Relaxed surfaces of Bi6IrO12 (R-3)

Miller indices refer to the conventional cell with roughly a = 10.4 Å, c = 9.4 Å. A slab's termination, or an adsorbate's site, needn't be the most stable one. Unless it was free, the lattice is the bulk crystal's, which may come from another functional.

A (11-20) slab (36 Bi, 6 Ir and 72 O atoms), relaxed in r2SCAN:
114
Lattice="8.6225 0 0 -3.7865 12.9231 0 0 0 29.3004" pbc="T T F"
Bi 2.514 1.991 7.397
Bi 0.62 8.452 7.397
O 4.363 3.737 7.691
O 2.47 10.198 7.691
O 1.002 0.662 8.096
Bi 3.307 5.533 8.057
O -0.892 7.123 8.096
Bi 1.414 11.994 8.057
O 1.619 3.651 8.247
O -0.274 10.113 8.248
O 6.985 0.171 8.567
O 5.091 6.633 8.567
Bi 6.023 2.882 8.742
Bi 4.13 9.343 8.742
O 3.806 1.237 8.847
O 1.912 7.698 8.846
O 7.068 4.71 9.208
O 5.175 11.172 9.208
Ir -0.016 0.116 9.603
Ir -1.91 6.578 9.603
O -0.37 1.988 10.079
O 2.873 5.355 10.108
O -2.263 8.449 10.079
O 0.979 11.817 10.108
Bi 0.766 3.882 10.226
Bi -1.127 10.343 10.226
O 1.561 0.026 10.746
O 5.171 2.96 10.667
O -0.333 6.488 10.746
O 3.278 9.421 10.667
Bi 3.5 1.049 10.993
Bi 1.606 7.511 10.993
O 5.695 6.103 11.196
O 3.802 12.565 11.196
O 2.394 2.874 11.346
O 0.501 9.336 11.347
Bi 4.129 4.613 11.767
Bi 2.236 11.075 11.767
Bi 6.927 1.92 12.397
Bi 5.033 8.381 12.397
O 0.026 3.689 12.756
O -1.868 10.15 12.756
O 5.376 0.42 13.084
O 3.482 6.881 13.084
Bi -1.085 5.532 13.157
Bi -2.979 11.994 13.157
O 5.845 3.602 13.377
O 3.951 10.064 13.377
O 2.747 0.116 13.504
O 0.853 6.577 13.504
Bi 1.618 2.689 13.89
Bi -0.275 9.15 13.89
O 8.214 1.21 13.998
O 6.321 7.671 13.998
O 2.731 4.591 14.201
O 0.838 11.053 14.201
Ir 4.311 0 14.65
Ir 2.418 6.462 14.65
O 3.998 1.87 15.1
O 2.105 8.332 15.1
O -1.485 5.252 15.303
O -3.378 11.714 15.303
Bi 5.111 3.773 15.41
Bi 3.218 10.234 15.411
O 3.983 6.346 15.797
O 2.089 12.807 15.797
O 0.885 2.859 15.923
O -1.009 9.321 15.923
Bi 7.815 0.93 16.144
Bi 5.921 7.391 16.144
O 1.353 6.042 16.216
O -0.54 12.503 16.216
O 6.704 2.773 16.544
O 4.81 9.234 16.545
Bi -0.197 4.542 16.903
Bi -2.091 11.003 16.903
Bi 2.6 1.848 17.533
Bi 0.707 8.31 17.533
O 4.335 3.588 17.953
O 2.442 10.049 17.954
O 1.034 0.358 18.104
O -0.859 6.82 18.104
Bi 3.23 5.412 18.307
Bi 1.336 11.874 18.307
O 1.558 3.502 18.633
O 5.169 6.435 18.555
O -0.335 9.963 18.633
O 3.275 12.897 18.554
Bi 5.963 2.58 19.074
Bi 4.07 9.041 19.074
O 3.857 1.106 19.192
O 7.099 4.474 19.221
O 1.963 7.568 19.193
O 5.206 10.935 19.221
Ir 6.746 6.345 19.697
Ir 4.852 12.807 19.698
O -0.339 1.751 20.092
O -2.232 8.213 20.092
O 2.924 5.225 20.454
O 1.03 11.686 20.454
Bi 0.706 3.58 20.558
Bi -1.187 10.041 20.558
O -0.255 6.29 20.734
O -2.149 12.752 20.734
O 5.11 2.81 21.052
O 3.217 9.272 21.053
Bi 3.422 0.929 21.243
O 5.728 5.8 21.205
Bi 1.529 7.39 21.243
O 3.834 12.261 21.204
O 2.366 2.725 21.609
O 0.473 9.186 21.609
Bi 4.216 4.471 21.904
Bi 2.322 10.932 21.903

A (0001) slab (24 Bi, 4 Ir and 48 O atoms), relaxed in r2SCAN:
76
Lattice="10.3439 0 0 5.1719 8.9581 0 0 0 25.924" pbc="T T F"
O 9.941 1.553 7.236
O 14.372 7.832 7.236
O 6.719 8.531 7.236
O 5.831 1.138 7.855
O 3.242 3.339 7.855
O 6.443 4.481 7.855
Bi 3.737 1.197 8.033
Bi 7.439 2.638 8.033
Bi 4.34 5.123 8.033
Ir 0 0 8.147
Bi 11.149 3.352 8.344
Bi 7.672 6.585 8.344
Bi 12.211 7.979 8.344
O 9.118 3.812 9.037
O 12.828 5.99 9.037
O 9.086 8.114 9.037
O 8.602 0.293 9.27
O 1.125 1.362 9.27
O 5.789 7.303 9.27
O 4.061 1.632 10.194
O 6.9 2.701 10.194
O 4.555 4.625 10.194
O 11.522 3.867 10.406
O 7.932 6.004 10.406
O 11.578 8.045 10.406
Bi 8.53 4.039 11.099
Bi 12.925 5.368 11.099
Bi 9.577 8.509 11.099
Ir 5.172 2.986 11.284
Bi 8.062 0.413 11.453
Bi 1.498 1.769 11.453
Bi 5.955 6.776 11.453
O 9.741 1.842 11.775
O 14.222 7.515 11.775
O 7.069 8.559 11.775
O 5.552 1.43 12.262
O 3.635 3.435 12.262
O 6.329 4.093 12.262
O 9.187 4.865 13.664
O 11.881 5.524 13.664
O 9.963 7.527 13.664
O 8.447 0.399 14.151
O 1.294 1.443 14.151
O 5.775 7.116 14.151
Bi 9.561 2.182 14.474
Bi 14.017 7.189 14.474
Bi 7.454 8.545 14.474
Ir 10.344 5.972 14.642
Bi 5.939 0.449 14.828
Bi 2.591 3.59 14.828
Bi 6.985 4.919 14.828
O 3.938 0.913 15.52
O 7.584 2.954 15.52
O 3.994 5.091 15.52
O 10.961 4.334 15.733
O 8.616 6.257 15.733
O 11.454 7.326 15.733
O 9.727 1.655 16.657
O 14.391 7.596 16.657
O 6.914 8.665 16.657
O 6.43 0.844 16.889
O 2.688 2.968 16.889
O 6.398 5.147 16.889
Bi 3.305 0.979 17.583
Bi 7.844 2.373 17.583
Bi 4.367 5.606 17.583
Ir 0 0 17.779
Bi 11.176 3.835 17.894
Bi 8.077 6.32 17.894
Bi 11.779 7.761 17.894
O 9.073 4.477 18.072
O 12.274 5.619 18.072
O 9.685 7.82 18.072
O 8.797 0.428 18.691
O 1.144 1.126 18.691
O 5.575 7.405 18.691

A (21-31) slab (48 Bi, 8 Ir and 96 O atoms), relaxed in r2SCAN:
152
Lattice="13.4664 0 0 3.0965 13.4463 0 0 0 27.7877" pbc="T T F"
O 2.643 8.734 7.652
O 9.376 8.734 7.653
O 1.635 3.642 8.236
O 8.369 3.642 8.236
O 5.104 5.488 8.547
O 11.837 5.488 8.547
O 4.781 12.881 8.511
O 11.514 12.881 8.511
Bi 2.715 1.754 8.838
Bi 9.448 1.754 8.838
O 4.832 9.734 8.951
O 11.565 9.734 8.951
O 9.049 11.142 8.955
O 15.783 11.142 8.955
Bi 2.873 5.322 9.123
Bi 9.606 5.322 9.123
Bi 5.986 7.488 9.132
Bi 12.719 7.488 9.132
Bi 6.176 11.409 9.056
Bi 12.909 11.408 9.056
Bi 9.517 13.215 9.141
Bi 16.25 13.215 9.141
Bi 6.324 3.888 9.245
Bi 13.057 3.887 9.245
Ir 2.942 9.358 9.297
Ir 9.675 9.358 9.297
O 7.422 5.658 9.865
O 14.156 5.658 9.865
O 3.7 7.62 9.889
O 10.433 7.62 9.889
O 7.856 8.916 9.851
O 14.589 8.916 9.851
O 3.967 0.203 10.036
O 10.7 0.203 10.036
O 1.064 1.662 10.134
O 7.797 1.662 10.133
O 3.662 3.297 10.065
O 10.395 3.297 10.065
O 5.879 11.374 11.155
O 12.612 11.374 11.155
O 9.633 12.938 11.221
O 16.366 12.938 11.221
O 6.067 7.654 11.276
O 12.8 7.655 11.276
O 3.168 9.727 11.33
O 9.901 9.727 11.33
O 3.167 5.401 11.447
O 9.901 5.401 11.447
O 5.757 4.096 11.486
O 12.49 4.096 11.486
Ir 3.952 3.659 12.03
Ir 10.685 3.659 12.03
Bi 7.416 9.31 11.999
Bi 14.149 9.31 12
Bi 7.241 13.204 12.065
Bi 13.974 13.204 12.065
Bi 0.682 1.582 12.249
Bi 7.415 1.582 12.249
Bi 4.019 7.762 12.185
Bi 10.752 7.762 12.186
Bi 7.691 5.568 12.254
Bi 14.424 5.568 12.254
O 4.537 1.903 12.47
O 11.27 1.902 12.47
O 2.052 3.308 12.489
O 8.785 3.308 12.489
Bi 4.071 11.344 12.518
Bi 10.804 11.344 12.518
O 2.158 0.171 12.798
O 8.891 0.171 12.798
O 8.43 7.6 12.795
O 15.163 7.6 12.795
O 5.198 9.508 13.244
O 11.932 9.508 13.244
O 4.169 4.281 13.766
O 10.902 4.281 13.766
O 8.757 10.676 14.022
O 15.49 10.676 14.022
O 7.728 5.448 14.543
O 14.461 5.448 14.543
O 0.939 1.339 14.99
O 7.672 1.339 14.99
O 4.496 7.356 14.992
O 11.229 7.356 14.992
Bi 2.122 3.613 15.27
Bi 8.855 3.613 15.27
O 4.141 11.649 15.299
O 10.874 11.649 15.299
O 8.389 13.054 15.318
O 15.123 13.054 15.318
Bi 5.235 9.389 15.534
Bi 11.968 9.389 15.534
Bi 5.511 13.375 15.539
Bi 12.244 13.375 15.539
Bi 2.174 7.195 15.602
Bi 8.907 7.195 15.602
Bi 5.685 1.753 15.723
Bi 12.419 1.753 15.723
Bi 5.511 5.647 15.788
Bi 12.244 5.647 15.788
Ir 8.974 11.298 15.758
Ir 15.707 11.298 15.758
O 3.025 9.555 16.34
O 9.759 9.555 16.34
O 7.169 10.86 16.302
O 13.903 10.86 16.302
O 3.025 5.23 16.457
O 9.758 5.23 16.457
O 6.859 7.302 16.512
O 13.592 7.302 16.512
O 3.293 2.018 16.566
O 10.026 2.018 16.566
O 7.047 3.583 16.633
O 13.78 3.583 16.633
O 9.264 11.659 17.723
O 15.997 11.659 17.723
O 5.129 13.294 17.654
O 11.862 13.295 17.654
O 5.862 1.307 17.752
O 12.596 1.307 17.752
O 5.07 6.04 17.937
O 11.803 6.041 17.937
O 2.493 7.337 17.899
O 9.226 7.337 17.899
O 5.504 9.299 17.922
O 12.237 9.299 17.922
Ir 3.251 5.599 18.491
Ir 9.984 5.599 18.491
Bi 6.602 11.069 18.543
Bi 13.335 11.069 18.543
Bi 3.409 1.742 18.646
Bi 10.142 1.742 18.646
Bi 6.75 3.548 18.732
Bi 13.484 3.548 18.732
Bi 6.94 7.469 18.656
Bi 13.673 7.469 18.656
Bi 3.32 9.635 18.665
Bi 10.053 9.635 18.665
O 3.877 3.815 18.833
O 10.61 3.815 18.833
O 1.361 5.222 18.837
O 8.094 5.222 18.837
Bi 3.478 13.202 18.95
Bi 10.211 13.202 18.95
O 7.822 9.469 19.241
O 14.555 9.469 19.241
O 1.412 2.075 19.277
O 8.145 2.076 19.277
O 4.557 11.315 19.552
O 11.291 11.315 19.552
O 3.55 6.222 20.135
O 10.284 6.223 20.135

A (3-1-21) slab (48 Bi, 8 Ir and 96 O atoms), relaxed in r2SCAN:
152
Lattice="13.4664 0 0 -3.0965 13.4463 0 0 0 29.8458" pbc="T T F"
O -0.74 7.912 7.508
Bi 1.214 8.7 7.462
O 3.514 9.116 7.926
O 1.89 7.043 8.702
Bi 11.4 7.089 8.82
Bi 4.115 7.26 8.776
O 8.369 7.015 9.039
O 1.006 9.891 9.145
Bi 2.379 2.421 9.297
O 1.649 4.461 9.324
Bi 8.97 2.354 9.382
O 8.122 4.312 9.381
Bi 3.436 10.566 9.786
O 4.235 3.141 9.86
O -0.592 5.918 9.868
O 10.847 2.978 10.007
O 6.026 6.033 10.116
O 3.454 0.506 10.341
Ir 1.266 5.995 10.312
O -1.82 8.57 10.261
O 4.364 8.654 10.341
O 10.036 0.343 10.41
Ir 7.932 5.911 10.393
Bi 5.501 1.173 10.484
Bi 12.038 0.874 10.579
O 5.384 11.153 10.572
O 3.203 6.186 10.794
O 9.878 5.838 10.923
O 1.289 2.063 11.039
Bi -0.005 9.522 11.015
O 7.902 1.972 11.144
Bi 6.972 9.673 11.271
O 1.075 7.677 11.353
Bi 4.834 4.648 11.463
Bi 11.336 4.414 11.585
O 7.882 7.448 11.629
O 2.942 12.793 11.561
O 9.45 12.567 11.789
Bi -0.974 13.178 11.803
O 0.856 5.108 11.929
O 2.494 10.185 11.863
Bi 5.53 12.903 11.895
O 7.3 4.875 12.049
O 5.401 2.221 12.288
Bi 10.203 7.97 12.316
O 12.1 1.976 12.354
Bi 3.538 7.999 12.374
O 9.045 9.903 12.361
O 0.456 11.833 12.634
O 7.081 11.475 12.746
O 5.817 8.811 12.854
Bi 7.846 3.01 13.043
Bi 1.151 3.105 12.983
O 9.927 3.633 13.053
O -1.283 8.825 13.104
Ir 2.364 11.737 13.133
O 3.142 3.776 13.312
O 4.739 6.201 13.344
Ir 8.996 11.586 13.349
O 2.477 1.082 13.386
O 11.524 5.979 13.576
O 4.194 11.623 13.612
O 9.193 1 13.694
Bi 0.085 6.844 13.728
Bi 6.891 6.804 13.673
O -2.648 11.51 13.847
Bi 11.078 1.809 14.234
Bi 4.386 1.88 14.232
O 2.232 13.306 14.249
O 2.403 7.336 14.339
O 9.288 7.485 14.299
O 8.725 13.174 14.418
O 1.814 10.645 14.586
Bi -0.957 10.205 14.726
Bi 5.917 10.213 14.837
O 0.806 4.99 14.905
O 8.352 10.605 14.94
Bi 3.241 5.381 15.008
Bi 10.115 5.39 15.119
O 7.344 4.95 15.26
O 0.434 2.421 15.428
O -0.13 8.11 15.546
O 6.755 8.258 15.506
Bi 1.177 0.339 15.61
Bi 7.868 0.268 15.613
O 6.926 2.288 15.597
O 11.806 4.085 15.999
Bi 9.073 8.75 16.116
O 3.062 1.148 16.151
O 4.964 3.972 16.234
Bi 2.267 8.79 16.172
O 11.101 9.615 16.269
O 9.777 1.066 16.46
Ir 0.162 4.009 16.497
O 4.419 9.393 16.501
O 6.016 11.819 16.533
Ir 6.795 3.857 16.713
O 10.44 6.769 16.742
O -0.769 11.962 16.792
Bi 1.312 12.584 16.802
Bi 8.007 12.489 16.862
O 3.342 6.783 16.991
O 2.077 4.12 17.099
O 8.702 3.762 17.212
O 0.154 0.172 17.491
O 0.113 5.691 17.485
Bi -1.044 7.625 17.528
Bi 5.62 7.595 17.471
O 3.757 13.374 17.558
O 1.858 10.719 17.797
O 8.301 10.486 17.917
Bi 10.133 2.416 18.043
Bi 3.628 2.691 17.95
O 6.664 5.409 17.983
O -0.292 3.028 18.057
O 1.276 8.146 18.216
O 6.216 2.802 18.285
Bi -2.177 11.181 18.259
Bi 4.324 10.946 18.382
O 8.083 7.918 18.492
Bi 2.186 5.922 18.574
O 4.353 0.176 18.701
O 10.965 0.084 18.806
Bi 9.163 6.073 18.83
O -0.72 9.756 18.922
O 5.955 9.409 19.051
Bi 0.217 1.274 19.266
O 3.774 4.441 19.273
Bi 6.753 0.975 19.362
O 2.219 1.804 19.435
O 8.8 1.642 19.504
O 4.794 6.94 19.505
Ir 7.892 9.599 19.534
Ir 1.226 9.683 19.452
O 10.978 7.025 19.584
O 3.132 9.561 19.73
O -1.689 12.616 19.838
O 9.75 9.677 19.978
O 4.923 12.453 19.985
Bi 5.722 5.028 20.06
O 7.509 11.134 20.522
O 1.036 11.282 20.465
Bi 0.188 13.24 20.463
Bi 6.78 13.173 20.548
O 8.152 5.703 20.701
O 0.789 8.579 20.807
Bi 11.224 8.506 21.024
Bi 5.043 8.335 21.07
O 7.268 8.551 21.144
O 5.644 6.479 21.919
O 9.898 7.682 22.337
Bi 7.945 6.894 22.383
